Relaxed crystal structures

Tl2PbP4O12 (I-4), relaxed in r2SCAN:
{"group": "I-4", "cell": {"a": 7.584, "c": 10.335}, "sites": [["Tl", "4e", 0, 0, 0.1681], ["Pb", "2c", 0, 0.5, 0.25], ["P", "8g", 0.1543, 0.2168, 0.5324], ["O", "8g", 0.0534, 0.8078, 0.5636], ["O", "8g", 0.1191, 0.6846, 0.0427], ["O", "8g", 0.1901, 0.7556, 0.3405]]}

BaPbW2O8 (I-4), relaxed in r2SCAN:
{"group": "I-4", "cell": {"a": 5.569, "c": 12.328}, "sites": [["W", "2a", 0, 0, 0], ["W", "2c", 0, 0.5, 0.25], ["Pb", "2b", 0, 0, 0.5], ["Ba", "2d", 0, 0.5, 0.75], ["O", "8g", 0.2272, 0.1412, 0.0797], ["O", "8g", 0.8741, 0.7335, 0.3315]]}

RaPbW2O8 (I-4), relaxed in r2SCAN:
{"group": "I-4", "cell": {"a": 5.625, "c": 12.509}, "sites": [["W", "2a", 0, 0, 0], ["W", "2c", 0, 0.5, 0.25], ["Pb", "2b", 0, 0, 0.5], ["Ra", "2d", 0, 0.5, 0.75], ["O", "8g", 0.2238, 0.1426, 0.078], ["O", "8g", 0.8837, 0.7344, 0.3309]]}

RaPbW2O8 (C2), relaxed in r2SCAN:
{"group": "C2", "cell": {"a": 7.825, "b": 12.693, "c": 5.488, "beta": 132.62}, "sites": [["Ra", "2a", 0, 0, 0], ["Pb", "2b", 0, 0.2573, 0.5], ["W", "2a", 0, 0.4831, 0], ["W", "2b", 0, 0.7467, 0.5], ["O", "4c", 0.1213, 0.4042, 0.8754], ["O", "4c", 0.1447, 0.824, 0.4119], ["O", "4c", 0.2158, 0.6687, 0.8519], ["O", "4c", 0.2251, 0.5628, 0.3356]]}

PbBeSiO4 (Cc), relaxed in r2SCAN:
{"group": "Cc", "cell": {"a": 4.959, "b": 8.36, "c": 8.364, "beta": 90.22}, "sites": [["Pb", "4a", 0.975, -0.0027, 0.25], ["Si", "4a", -0.0126, 0.3329, 0.0116], ["Be", "4a", -0.0126, 0.3365, 0.3961], ["O", "4a", 0.3483, -0.0018, -0.0491], ["O", "4a", 0.0474, 0.3393, 0.2025], ["O", "4a", 0.7893, 0.1816, -0.0259], ["O", "4a", 0.7776, 0.1887, 0.4206]]}

PbBeSiO4 (Cc), relaxed in PBEsol:
{"group": "Cc", "cell": {"a": 4.807, "b": 8.664, "c": 8.241, "beta": 90.4}, "sites": [["Pb", "4a", 0, 0.0091, 0], ["Be", "4a", 0.0256, 0.3248, 0.6589], ["Si", "4a", 0.0261, 0.3343, 0.2728], ["O", "4a", 0.1114, 0.3205, 0.4651], ["O", "4a", 0.1361, 0.4958, 0.7129], ["O", "4a", 0.1906, 0.1848, 0.7497], ["O", "4a", 0.1922, 0.1991, 0.1728]]}

LiPbPO4 (Cc), relaxed in PBEsol:
{"group": "Cc", "cell": {"a": 5.019, "b": 8.96, "c": 8.315, "beta": 90.6}, "sites": [["Pb", "4a", 0, 0.0186, 0], ["Li", "4a", 0.0349, 0.3123, 0.671], ["P", "4a", 0.0455, 0.3427, 0.2726], ["O", "4a", 0.143, 0.3117, 0.448], ["O", "4a", 0.1696, 0.5048, 0.7238], ["O", "4a", 0.238, 0.1514, 0.7649], ["O", "4a", 0.1563, 0.2187, 0.1614]]}

PbBeGeO4 (Cc), relaxed in PBEsol:
{"group": "Cc", "cell": {"a": 4.915, "b": 8.836, "c": 8.42, "beta": 90.59}, "sites": [["Pb", "4a", 0, 0.01, 0], ["Be", "4a", 0.0337, 0.3222, 0.6532], ["Ge", "4a", 0.0318, 0.3347, 0.2673], ["O", "4a", 0.1377, 0.3155, 0.4668], ["O", "4a", 0.1575, 0.4862, 0.7101], ["O", "4a", 0.1777, 0.1802, 0.7467], ["O", "4a", 0.2058, 0.1949, 0.1581]]}

PbBeSiO4 (Cc), relaxed in r2SCAN:
{"group": "Cc", "cell": {"a": 4.802, "b": 8.698, "c": 8.239, "beta": 90.29}, "sites": [["Pb", "4a", 0, 0.0102, 0], ["Be", "4a", 0.0249, 0.3267, 0.6593], ["Si", "4a", 0.0254, 0.3327, 0.2731], ["O", "4a", 0.1118, 0.3219, 0.4646], ["O", "4a", 0.1304, 0.4989, 0.7106], ["O", "4a", 0.1918, 0.1896, 0.7518], ["O", "4a", 0.1917, 0.1984, 0.174]]}
